Relaxed crystal structures

Bi2Sn2O7 (Fd-3m), relaxed in r2SCAN+rVV10:
{"group": "Fd-3m", "origin": 2, "cell": {"a": 10.597}, "sites": [["Bi", "16c", 0, 0, 0], ["Sn", "16d", 0.5, 0.5, 0.5], ["O", "8a", 0.125, 0.125, 0.125], ["O", "48f", 0.4189, 0.125, 0.125]]}

Lu2Hf2O7 (Fd-3m), relaxed in r2SCAN+rVV10:
{"group": "Fd-3m", "origin": 2, "cell": {"a": 10.334}, "sites": [["Lu", "16c", 0, 0, 0], ["Hf", "16d", 0.5, 0.5, 0.5], ["O", "8a", 0.125, 0.125, 0.125], ["O", "48f", 0.4085, 0.125, 0.125]]}
